Relaxed structures from a DFT study of Ti on Hf's site next to interstitial H in HfZrO4 (Pc)

They can include metastable forms and reference structures, such as a clean host or a free molecule. Learned potentials proposed many of the starting structures, and made any amorphous part.

A periodic cell (HHf23O96TiZr24, charge +1), relaxed in HSE06:
145
Lattice="-5.2703 -10.0914 5.0721 -5.2277 5.0457 -10.1443 5.2845 -5.0457 -10.1443" pbc="T T T"
Zr -0.095 -1.175 -17.747
O -1.381 -4.869 -16.457
O -1.347 0.176 -16.478
O -0.628 -2.197 -15.933
Hf -2.427 -6.238 -15.202
Hf 0.153 -3.891 -15.169
Hf -2.399 -1.174 -15.207
O -3.772 -0.169 -13.954
O -3.795 -5.228 -13.943
O -1.172 -4.879 -13.938
O -1.125 0.16 -13.949
O -4.52 -7.92 -13.411
O -1.891 -7.231 -13.4
O -4.522 -2.865 -13.412
O 0.714 -2.892 -13.374
O -1.89 -2.189 -13.414
Zr -2.761 -8.918 -12.666
Zr -5.381 -6.234 -12.668
Zr -0.12 -6.236 -12.661
Zr -2.764 -3.866 -12.669
Zr 2.508 -3.828 -12.661
Zr -0.115 -1.198 -12.667
Zr -2.745 1.184 -12.666
O -3.963 -10.309 -11.39
O -4.016 -5.229 -11.398
O 1.254 -5.223 -11.403
O -1.383 -4.861 -11.4
O 3.877 -4.859 -11.405
O -4.015 -0.181 -11.411
O -1.38 0.177 -11.404
O -1.41 -9.914 -11.334
O -3.322 -7.896 -10.874
O -5.948 -7.248 -10.866
O -0.691 -7.234 -10.867
O -3.33 -2.86 -10.87
O 1.931 -2.843 -10.868
O -5.958 -2.193 -10.869
O -0.696 -2.192 -10.867
O -3.313 2.176 -10.84
Hf -5.032 -8.931 -10.151
Hf -2.428 -1.193 -10.159
Ti -2.326 -11.073 -10.058
Hf 0.228 -8.892 -10.136
Hf -2.43 -6.215 -10.139
Hf 2.837 -6.212 -10.136
Hf -5.065 -3.872 -10.134
Hf 0.2 -3.876 -10.141
Hf -5.068 1.175 -10.145
O -3.714 -10.285 -8.925
O -1.188 -9.913 -8.896
O -3.808 -5.229 -8.871
O 1.452 -5.219 -8.874
O -6.433 -4.871 -8.865
O -1.179 -4.86 -8.873
O 4.079 -4.863 -8.877
O -3.816 -0.204 -8.899
O -6.429 0.18 -8.861
O -1.19 0.179 -8.882
O -1.929 -12.223 -8.409
O -4.533 -7.936 -8.334
O 0.722 -7.912 -8.33
O -7.16 -7.225 -8.332
O -1.902 -7.22 -8.339
O 3.363 -7.224 -8.332
O -4.538 -2.866 -8.335
O 0.722 -2.86 -8.336
O -7.16 -2.178 -8.331
O -1.91 -2.167 -8.332
O -4.515 2.166 -8.307
Zr -2.756 1.138 -7.708
Zr -0.138 -11.282 -7.609
Zr -2.761 -8.891 -7.592
Zr 2.494 -8.907 -7.593
Zr -5.387 -6.236 -7.598
Zr -0.136 -6.217 -7.595
Zr -8.012 -3.87 -7.593
Zr -2.771 -3.859 -7.601
Zr 2.496 -3.862 -7.6
Zr -5.396 -1.187 -7.583
Zr -0.133 -1.189 -7.599
O -4.022 -10.267 -6.35
O 1.225 -10.28 -6.329
O -1.391 -9.906 -6.341
O -9.273 -5.238 -6.333
O -4.019 -5.224 -6.325
O 1.241 -5.226 -6.328
O -6.644 -4.86 -6.311
O -1.39 -4.846 -6.325
O -4.026 -0.093 -6.337
O -1.425 0.247 -6.32
O -0.722 -12.297 -5.829
O -3.338 -7.897 -5.788
O 1.937 -7.901 -5.788
O -5.963 -7.238 -5.797
O -0.706 -7.232 -5.797
O -8.593 -2.865 -5.791
O 1.92 -2.85 -5.8
O -3.35 -2.832 -5.804
O -5.958 -2.185 -5.783
O -0.704 -2.163 -5.789
O -3.232 2.272 -5.663
H -2.484 1.76 -5.332
Hf 0.185 -13.968 -5.074
Hf -2.437 -11.258 -5.068
Hf -5.067 -8.913 -5.075
Hf 0.189 -8.914 -5.07
Hf -7.693 -6.225 -5.06
Hf -2.438 -6.211 -5.063
Hf -5.07 -3.878 -5.052
Hf 0.194 -3.863 -5.063
Hf -2.443 -1.176 -5.061
O -3.825 -10.265 -3.813
O -1.191 -9.912 -3.806
O -9.081 -5.232 -3.805
O -3.817 -5.222 -3.798
O -6.445 -4.874 -3.76
O -1.184 -4.864 -3.798
O -3.811 -0.158 -3.81
O -1.198 0.209 -3.807
O -1.918 -12.269 -3.274
O -7.174 -7.238 -3.262
O -1.926 -7.222 -3.264
O -4.54 -2.861 -3.262
O 0.712 -2.861 -3.259
O -1.919 -2.17 -3.272
O -4.567 -7.917 -3.249
Zr -2.782 -8.908 -2.532
Zr -5.424 -6.25 -2.486
Zr -0.152 -6.233 -2.527
Zr -2.778 -3.864 -2.531
Zr -0.154 -1.173 -2.536
O -4.045 -10.264 -1.261
O -1.418 -9.909 -1.254
O -4.045 -5.215 -1.256
O -1.412 -4.857 -1.249
O -3.371 -7.875 -0.732
O -3.342 -2.847 -0.721
O -0.714 -2.184 -0.723
O -6.029 -7.179 -0.638
Hf -2.453 -11.272 0.008
Hf -5.063 -8.896 0.013
Hf -2.451 -6.214 0.014
O -3.835 -10.261 1.263
O -3.836 -5.221 1.273
O -4.556 -7.916 1.819

A periodic cell (HHf23O96TiZr24, net moment 1 μB), relaxed in HSE06:
145
Lattice="-5.2703 -10.0914 5.0721 -5.2277 5.0457 -10.1443 5.2845 -5.0457 -10.1443" pbc="T T T"
Zr -0.095 -1.167 -17.748
O -1.384 -4.871 -16.457
O -1.367 0.167 -16.48
O -0.627 -2.197 -15.93
Hf -2.427 -6.242 -15.198
Hf 0.156 -3.9 -15.177
Hf -2.406 -1.177 -15.21
O -3.786 -0.179 -13.956
O -1.163 0.179 -13.955
O -3.792 -5.226 -13.943
O -1.172 -4.883 -13.935
O -4.516 -7.916 -13.417
O -1.892 -7.235 -13.393
O -4.52 -2.868 -13.407
O 0.714 -2.896 -13.379
O -1.887 -2.185 -13.415
Zr -5.377 -6.244 -12.664
Zr -0.124 -6.243 -12.655
Zr -2.758 -3.865 -12.67
Zr 2.504 -3.835 -12.657
Zr -0.102 -1.175 -12.69
Zr -2.747 1.181 -12.674
Zr -2.749 -8.939 -12.649
O -4.009 -10.259 -11.423
O -1.351 -9.891 -11.385
O -4.014 -5.229 -11.399
O 1.251 -5.228 -11.402
O -1.384 -4.86 -11.398
O 3.877 -4.864 -11.406
O -4.007 -0.184 -11.415
O -1.373 0.181 -11.412
O -3.315 -7.893 -10.863
O -5.949 -7.249 -10.863
O -3.324 -2.861 -10.869
O 1.938 -2.856 -10.851
O -5.946 -2.186 -10.865
O -0.687 -2.191 -10.864
O -0.682 -7.221 -10.846
O -3.314 2.173 -10.844
Hf -2.416 -1.193 -10.166
Hf -5.029 -8.941 -10.142
Hf 0.201 -8.922 -10.141
Hf -2.428 -6.219 -10.131
Hf 2.831 -6.221 -10.137
Hf -5.063 -3.873 -10.138
Hf 0.199 -3.874 -10.141
Hf -5.064 1.174 -10.148
Ti -2.333 -11.137 -10.046
O -3.808 -10.274 -8.866
O -3.808 -5.218 -8.875
O 1.451 -5.222 -8.875
O -6.435 -4.868 -8.872
O -1.179 -4.855 -8.871
O 4.078 -4.862 -8.878
O -3.815 -0.206 -8.906
O -6.432 0.18 -8.865
O -1.187 0.176 -8.887
O -1.181 -9.859 -8.842
O -1.919 -12.235 -8.333
O -4.531 -7.909 -8.337
O 0.727 -7.908 -8.33
O -7.167 -7.219 -8.327
O -1.915 -7.203 -8.319
O 3.358 -7.226 -8.333
O -4.541 -2.868 -8.332
O 0.716 -2.866 -8.329
O -7.162 -2.177 -8.329
O -1.913 -2.168 -8.334
O -4.521 2.162 -8.308
Zr -2.76 1.136 -7.709
Zr -0.153 -11.271 -7.606
Zr -2.768 -8.916 -7.61
Zr 2.485 -8.907 -7.598
Zr -5.389 -6.232 -7.602
Zr -0.141 -6.229 -7.599
Zr -8.02 -3.869 -7.602
Zr -2.768 -3.861 -7.602
Zr 2.492 -3.867 -7.599
Zr -5.4 -1.19 -7.588
Zr -0.135 -1.189 -7.599
O -4.018 -10.275 -6.325
O 1.225 -10.279 -6.328
O -1.395 -9.904 -6.317
O -9.275 -5.238 -6.337
O -4.021 -5.227 -6.329
O 1.233 -5.228 -6.33
O -6.646 -4.857 -6.324
O -1.396 -4.849 -6.323
O -4.034 -0.13 -6.342
O -1.432 0.216 -6.332
O -0.709 -12.286 -5.796
O -3.334 -7.9 -5.783
O 1.934 -7.905 -5.788
O -5.96 -7.237 -5.8
O -0.699 -7.229 -5.785
O -8.588 -2.868 -5.794
O 1.918 -2.857 -5.792
O -3.347 -2.844 -5.8
O -5.959 -2.187 -5.78
O -0.706 -2.174 -5.789
O -3.257 2.208 -5.707
H -2.487 1.733 -5.367
Hf 0.189 -13.965 -5.069
Hf -2.436 -11.263 -5.062
Hf -5.058 -8.909 -5.07
Hf 0.185 -8.921 -5.067
Hf -7.692 -6.223 -5.07
Hf -2.441 -6.219 -5.065
Hf -5.073 -3.883 -5.057
Hf 0.188 -3.87 -5.066
Hf -2.448 -1.183 -5.064
O -3.824 -10.273 -3.801
O -1.189 -9.915 -3.795
O -9.078 -5.238 -3.812
O -3.817 -5.222 -3.802
O -6.451 -4.883 -3.791
O -1.189 -4.865 -3.797
O -3.816 -0.168 -3.812
O -1.2 0.205 -3.814
O -1.924 -12.269 -3.257
O -4.553 -7.921 -3.251
O -7.177 -7.245 -3.277
O -1.923 -7.222 -3.26
O -4.545 -2.869 -3.26
O 0.706 -2.867 -3.258
O -1.922 -2.172 -3.269
Zr -2.779 -8.911 -2.529
Zr -5.429 -6.244 -2.488
Zr -0.15 -6.232 -2.531
Zr -2.78 -3.868 -2.528
Zr -0.156 -1.173 -2.539
O -4.044 -10.271 -1.259
O -1.413 -9.911 -1.252
O -4.019 -5.236 -1.256
O -1.401 -4.855 -1.252
O -3.336 -7.9 -0.717
O -5.988 -7.232 -0.697
O -3.347 -2.855 -0.724
O -0.715 -2.186 -0.721
Hf -2.451 -11.275 0.007
Hf -5.061 -8.895 0.007
Hf -2.45 -6.215 0.01
O -3.834 -10.273 1.267
O -3.839 -5.225 1.269
O -4.557 -7.914 1.814

A periodic cell (HHf23O96TiZr24, charge -2, net moment 1 μB), relaxed in HSE06:
145
Lattice="-5.2703 -10.0914 5.0721 -5.2277 5.0457 -10.1443 5.2845 -5.0457 -10.1443" pbc="T T T"
Zr -0.128 -1.238 -17.773
O -1.448 -5.037 -16.513
O -1.328 0.128 -16.46
O -0.903 -2.549 -16.342
Hf -2.428 -6.23 -15.192
Ti 0.253 -3.839 -15.143
Hf -2.244 -1.227 -15.13
H -0.311 -1.334 -14.695
O -1.195 -4.834 -13.956
O -3.809 -0.211 -13.974
O -3.818 -5.246 -13.925
O -1.268 0.406 -13.872
O -4.52 -7.913 -13.408
O -1.892 -7.226 -13.381
O -4.551 -2.903 -13.351
O 0.731 -2.93 -13.369
O -1.952 -2.136 -13.297
Zr -0.139 -1.161 -12.762
Zr -2.753 -8.92 -12.662
Zr -5.389 -6.239 -12.662
Zr -0.129 -6.197 -12.71
Zr -2.763 -3.893 -12.663
Zr 2.486 -3.853 -12.7
Zr -2.78 1.194 -12.679
O -4.018 -10.298 -11.418
O -1.386 -9.908 -11.388
O -4.011 -5.235 -11.39
O 1.239 -5.221 -11.417
O -1.384 -4.872 -11.403
O 3.888 -4.843 -11.422
O -4.008 -0.184 -11.411
O -1.377 0.187 -11.389
O -3.332 -7.911 -10.861
O 1.956 -2.869 -10.852
O -5.944 -2.183 -10.865
O -0.68 -2.191 -10.858
O -3.316 2.196 -10.871
O -5.951 -7.257 -10.85
O -0.682 -7.233 -10.847
O -3.31 -2.869 -10.832
Hf 2.826 -6.199 -10.193
Hf -5.054 1.172 -10.154
Hf -2.435 -11.273 -10.14
Hf -5.058 -8.96 -10.128
Hf 0.237 -8.897 -10.095
Hf -2.419 -6.235 -10.138
Hf -5.052 -3.852 -10.129
Hf 0.204 -3.856 -10.149
Hf -2.404 -1.176 -10.145
O -3.763 -10.213 -8.868
O -1.145 -9.9 -8.857
O -3.798 -5.227 -8.87
O 1.463 -5.218 -8.897
O -6.425 -4.855 -8.873
O -1.171 -4.858 -8.879
O 4.082 -4.862 -8.878
O -3.787 -0.182 -8.874
O -6.38 0.18 -8.866
O -1.168 0.175 -8.866
O 3.352 -7.224 -8.492
O -7.149 -2.202 -8.351
O -4.489 2.208 -8.429
O -1.91 -12.251 -8.332
O -4.531 -7.895 -8.326
O 0.753 -7.888 -8.295
O -1.899 -7.215 -8.335
O -7.202 -7.144 -8.283
O -4.535 -2.875 -8.318
O 0.733 -2.871 -8.33
O -1.899 -2.178 -8.329
Zr -0.104 -11.241 -7.589
Zr -2.752 -8.889 -7.581
Zr -5.4 -6.231 -7.596
Zr -0.12 -6.212 -7.603
Zr -8.014 -3.862 -7.601
Zr -2.77 -3.86 -7.606
Zr 2.495 -3.885 -7.594
Zr -5.389 -1.168 -7.559
Zr -0.138 -1.188 -7.593
Zr -2.797 1.19 -7.579
Zr 2.606 -8.795 -7.455
O 1.233 -5.203 -6.366
O -4.018 -10.28 -6.345
O 1.201 -10.236 -6.293
O -1.402 -9.9 -6.315
O -9.284 -5.231 -6.341
O -4.018 -5.233 -6.321
O -6.656 -4.865 -6.319
O -1.398 -4.856 -6.331
O -4.037 -0.145 -6.32
O -1.397 0.192 -6.331
O -0.697 -12.267 -5.782
O -3.337 -7.902 -5.779
O -5.951 -7.235 -5.775
O -0.722 -7.228 -5.795
O -8.603 -2.853 -5.811
O 1.933 -2.854 -5.792
O -3.335 -2.85 -5.798
O -5.967 -2.234 -5.766
O -0.704 -2.187 -5.792
O -3.382 2.235 -5.816
O 1.88 -7.871 -5.692
Hf 0.188 -13.962 -5.072
Hf -2.447 -11.272 -5.07
Hf -5.076 -8.939 -5.076
Hf -7.696 -6.232 -5.061
Hf -2.443 -6.214 -5.067
Hf -5.068 -3.879 -5.057
Hf 0.198 -3.89 -5.083
Hf -2.467 -1.153 -5.078
Hf 0.163 -8.906 -5.042
O -3.82 -10.273 -3.804
O -1.21 -9.918 -3.786
O -9.061 -5.207 -3.821
O -3.815 -5.233 -3.784
O -6.44 -4.868 -3.79
O -1.198 -4.859 -3.807
O -3.829 -0.205 -3.799
O -1.199 0.192 -3.818
O -1.924 -12.275 -3.252
O -4.55 -7.918 -3.252
O -7.169 -7.219 -3.251
O -1.92 -7.226 -3.273
O -4.553 -2.87 -3.264
O 0.703 -2.863 -3.291
O -1.93 -2.167 -3.274
Zr -0.155 -1.176 -2.55
Zr -2.784 -8.904 -2.523
Zr -5.407 -6.229 -2.515
Zr -0.149 -6.228 -2.538
Zr -2.785 -3.849 -2.527
O -4.037 -10.268 -1.257
O -1.415 -4.862 -1.258
O -1.413 -9.913 -1.247
O -4.043 -5.221 -1.232
O -3.354 -2.836 -0.753
O -0.718 -2.195 -0.782
O -3.348 -7.882 -0.721
O -5.987 -7.236 -0.716
Hf -2.449 -11.27 0.02
Hf -5.078 -8.906 0.003
Hf -2.451 -6.195 0.043
O -3.839 -10.25 1.258
O -3.78 -5.185 1.315
O -4.561 -7.893 1.801

A periodic cell (HHf23O96TiZr24, charge +1), relaxed in DD-r2SCAN (20.5% exact exchange):
145
Lattice="-5.2573 -10.0683 5.0593 -5.2122 5.0342 -10.1186 5.2723 -5.0342 -10.1186" pbc="T T T"
Zr -0.091 -1.172 -17.703
O -1.367 -4.854 -16.417
O -1.33 0.18 -16.438
O -0.621 -2.187 -15.88
Hf -2.419 -6.22 -15.167
Hf -2.392 -1.168 -15.171
Hf 0.154 -3.884 -15.133
O -3.792 -5.224 -13.912
O -1.176 -4.86 -13.907
O -3.77 -0.177 -13.922
O -1.132 0.17 -13.918
O -4.515 -7.914 -13.366
O -1.892 -7.203 -13.358
O -4.516 -2.87 -13.369
O -1.891 -2.171 -13.37
O 0.705 -2.896 -13.332
Zr -2.749 -8.898 -12.637
Zr -5.364 -6.218 -12.637
Zr -0.116 -6.219 -12.632
Zr -2.754 -3.858 -12.639
Zr 2.504 -3.821 -12.628
Zr -0.11 -1.192 -12.639
Zr -2.735 1.179 -12.637
O -3.935 -10.296 -11.357
O -3.996 -5.221 -11.37
O 1.26 -5.215 -11.374
O -1.37 -4.846 -11.373
O 3.876 -4.845 -11.377
O -3.994 -0.185 -11.382
O -1.366 0.181 -11.377
O -1.394 -9.886 -11.312
O -3.309 -7.884 -10.834
O -5.928 -7.226 -10.825
O -0.685 -7.213 -10.827
O -3.316 -2.858 -10.83
O 1.93 -2.841 -10.827
O -5.938 -2.184 -10.83
O -0.688 -2.183 -10.828
O -3.299 2.166 -10.799
Hf -5.018 -8.912 -10.125
Hf 0.226 -8.875 -10.112
Hf -2.423 -6.199 -10.116
Hf 2.83 -6.196 -10.112
Hf -5.051 -3.865 -10.11
Hf 0.2 -3.868 -10.116
Hf -2.42 -1.188 -10.135
Hf -5.054 1.17 -10.121
Ti -2.326 -11.046 -10.042
O -3.717 -10.269 -8.901
O -1.196 -9.881 -8.88
O -3.805 -5.224 -8.853
O 1.441 -5.216 -8.856
O -1.184 -4.842 -8.855
O 4.062 -4.845 -8.859
O -3.812 -0.21 -8.879
O -1.192 0.185 -8.866
O -6.424 -4.852 -8.847
O -6.42 0.187 -8.844
O -1.933 -12.186 -8.378
O -4.529 -7.929 -8.304
O 0.712 -7.907 -8.3
O -7.15 -7.196 -8.3
O -1.905 -7.191 -8.308
O 3.346 -7.196 -8.3
O -4.534 -2.871 -8.305
O 0.713 -2.866 -8.305
O -7.149 -2.161 -8.301
O -1.912 -2.151 -8.301
O -4.512 2.151 -8.277
Zr -2.748 1.137 -7.689
Zr -0.139 -11.255 -7.594
Zr -2.753 -8.873 -7.575
Zr 2.487 -8.889 -7.576
Zr -5.372 -6.22 -7.581
Zr -0.134 -6.202 -7.578
Zr -7.99 -3.862 -7.576
Zr -2.762 -3.852 -7.585
Zr 2.492 -3.855 -7.583
Zr -5.379 -1.182 -7.566
Zr -0.13 -1.184 -7.581
O 1.23 -10.261 -6.315
O -4.003 -10.248 -6.332
O -1.378 -9.88 -6.326
O -9.241 -5.23 -6.317
O -4 -5.216 -6.31
O 1.248 -5.218 -6.313
O -6.618 -4.845 -6.297
O -1.378 -4.831 -6.31
O -4.005 -0.098 -6.32
O -1.411 0.249 -6.307
O -0.717 -12.265 -5.803
O -3.325 -7.883 -5.761
O 1.935 -7.888 -5.761
O -5.944 -7.217 -5.771
O -0.701 -7.211 -5.77
O -8.566 -2.864 -5.763
O -3.338 -2.83 -5.778
O 1.919 -2.849 -5.773
O -5.939 -2.175 -5.757
O -0.698 -2.154 -5.762
O -3.225 2.262 -5.641
H -2.48 1.754 -5.306
Hf 0.184 -13.938 -5.062
Hf -2.431 -11.23 -5.057
Hf -5.054 -8.896 -5.064
Hf 0.188 -8.897 -5.059
Hf -2.432 -6.195 -5.052
Hf 0.193 -3.857 -5.052
Hf -2.437 -1.171 -5.051
Hf -7.673 -6.208 -5.049
Hf -5.057 -3.871 -5.042
O -3.822 -10.25 -3.806
O -1.196 -9.882 -3.801
O -9.064 -5.227 -3.798
O -3.816 -5.219 -3.792
O -6.436 -4.856 -3.758
O -1.19 -4.845 -3.793
O -3.81 -0.165 -3.803
O -1.205 0.217 -3.803
O -1.921 -12.23 -3.255
O -1.923 -2.154 -3.255
O -4.563 -7.91 -3.231
O -7.163 -7.21 -3.244
O -1.929 -7.194 -3.247
O -4.537 -2.867 -3.244
O 0.702 -2.866 -3.241
Zr -2.773 -8.888 -2.528
Zr -5.408 -6.233 -2.484
Zr -0.151 -6.216 -2.524
Zr -2.77 -3.856 -2.526
Zr -0.154 -1.169 -2.532
O -4.026 -10.244 -1.258
O -1.407 -9.883 -1.252
O -4.027 -5.207 -1.253
O -1.4 -4.842 -1.248
O -3.361 -7.86 -0.719
O -3.331 -2.845 -0.707
O -0.71 -2.176 -0.709
O -6.016 -7.158 -0.624
Hf -2.448 -11.243 0.007
Hf -5.052 -8.878 0.011
Hf -2.446 -6.197 0.011
O -3.836 -10.245 1.255
O -3.837 -5.217 1.264
O -4.554 -7.909 1.824

A periodic cell (HHf23O96TiZr24, net moment 1 μB), relaxed in DD-r2SCAN (20.5% exact exchange):
145
Lattice="-5.2573 -10.0683 5.0593 -5.2122 5.0342 -10.1186 5.2723 -5.0342 -10.1186" pbc="T T T"
Zr -0.091 -1.163 -17.704
O -1.37 -4.855 -16.418
O -1.351 0.172 -16.439
O -0.621 -2.186 -15.876
Hf -2.42 -6.224 -15.163
Hf -2.398 -1.17 -15.174
Hf 0.157 -3.892 -15.141
O -3.788 -5.22 -13.912
O -1.176 -4.862 -13.905
O -3.783 -0.185 -13.924
O -1.167 0.189 -13.923
O -4.511 -7.908 -13.373
O -1.893 -7.205 -13.351
O -4.515 -2.872 -13.363
O -1.888 -2.167 -13.371
O 0.706 -2.898 -13.337
Zr -0.1 -1.17 -12.659
Zr -2.738 -8.917 -12.62
Zr -5.36 -6.226 -12.634
Zr -0.12 -6.225 -12.626
Zr -2.748 -3.856 -12.64
Zr 2.5 -3.826 -12.626
Zr -2.737 1.178 -12.644
O -3.984 -10.243 -11.391
O -1.337 -9.86 -11.36
O -3.993 -5.219 -11.371
O 1.257 -5.218 -11.373
O -1.37 -4.843 -11.371
O 3.876 -4.848 -11.378
O -3.986 -0.186 -11.386
O -1.359 0.186 -11.384
O -3.302 -7.878 -10.824
O -5.929 -7.226 -10.823
O -0.675 -7.198 -10.806
O -3.31 -2.858 -10.829
O 1.937 -2.852 -10.812
O -5.925 -2.176 -10.826
O -0.681 -2.18 -10.824
O -3.301 2.165 -10.804
Hf -5.015 -8.921 -10.118
Hf 0.201 -8.902 -10.116
Hf -2.421 -6.202 -10.108
Hf 2.824 -6.204 -10.113
Hf -5.048 -3.865 -10.114
Hf 0.199 -3.866 -10.116
Hf -2.41 -1.186 -10.141
Hf -5.05 1.17 -10.123
Ti -2.334 -11.106 -10.028
O -3.805 -5.212 -8.857
O 1.44 -5.217 -8.856
O -6.425 -4.847 -8.854
O -1.183 -4.835 -8.853
O 4.06 -4.842 -8.859
O -3.811 -0.21 -8.885
O -1.189 0.183 -8.87
O -3.805 -10.254 -8.847
O -1.184 -9.829 -8.827
O -6.422 0.188 -8.847
O -1.923 -12.195 -8.304
O -4.527 -7.9 -8.307
O 0.718 -7.899 -8.298
O -7.156 -7.188 -8.296
O -1.917 -7.174 -8.289
O 3.342 -7.197 -8.302
O -4.536 -2.871 -8.302
O 0.707 -2.87 -8.298
O -7.151 -2.159 -8.299
O -1.915 -2.151 -8.303
O -4.518 2.148 -8.278
Zr -2.751 1.136 -7.689
Zr -0.152 -11.242 -7.591
Zr -2.759 -8.894 -7.592
Zr 2.48 -8.887 -7.581
Zr -5.373 -6.214 -7.585
Zr -0.139 -6.211 -7.582
Zr -7.998 -3.859 -7.585
Zr -2.759 -3.852 -7.585
Zr 2.487 -3.858 -7.582
Zr -5.383 -1.184 -7.571
Zr -0.133 -1.183 -7.581
O -3.999 -10.254 -6.309
O 1.231 -10.258 -6.313
O -1.383 -9.876 -6.303
O -9.243 -5.228 -6.322
O -4.002 -5.218 -6.313
O 1.239 -5.219 -6.314
O -6.62 -4.841 -6.31
O -1.383 -4.833 -6.309
O -4.013 -0.134 -6.325
O -1.417 0.22 -6.318
O -0.704 -12.253 -5.771
O -3.322 -7.885 -5.756
O 1.934 -7.891 -5.76
O -5.941 -7.215 -5.774
O -0.694 -7.207 -5.758
O -8.562 -2.864 -5.768
O 1.917 -2.853 -5.765
O -3.334 -2.841 -5.773
O -5.939 -2.176 -5.754
O -0.7 -2.163 -5.762
O -3.249 2.199 -5.684
H -2.481 1.732 -5.341
Hf 0.188 -13.934 -5.058
Hf -2.43 -11.233 -5.051
Hf -5.045 -8.89 -5.059
Hf 0.185 -8.901 -5.056
Hf -7.672 -6.205 -5.06
Hf -2.435 -6.201 -5.053
Hf 0.187 -3.862 -5.055
Hf -2.442 -1.176 -5.054
Hf -5.06 -3.875 -5.046
O -3.821 -10.256 -3.796
O -1.194 -9.883 -3.79
O -9.062 -5.232 -3.806
O -3.816 -5.217 -3.796
O -6.441 -4.863 -3.788
O -1.194 -4.844 -3.792
O -3.815 -0.175 -3.805
O -1.207 0.216 -3.81
O -7.166 -7.215 -3.26
O -1.925 -2.154 -3.251
O -1.927 -12.228 -3.24
O -4.55 -7.914 -3.234
O -1.926 -7.193 -3.242
O -4.542 -2.873 -3.242
O 0.696 -2.871 -3.239
Zr -2.77 -8.89 -2.525
Zr -5.413 -6.226 -2.484
Zr -0.149 -6.214 -2.527
Zr -2.772 -3.859 -2.524
Zr -0.156 -1.167 -2.535
O -4.025 -10.25 -1.257
O -1.401 -9.883 -1.25
O -4.001 -5.226 -1.254
O -1.389 -4.839 -1.25
O -3.325 -7.884 -0.703
O -5.971 -7.21 -0.686
O -3.335 -2.851 -0.71
O -0.71 -2.176 -0.708
Hf -2.446 -11.244 0.005
Hf -5.049 -8.875 0.004
Hf -2.444 -6.197 0.008
O -3.834 -10.255 1.259
O -3.838 -5.219 1.261
O -4.555 -7.905 1.818
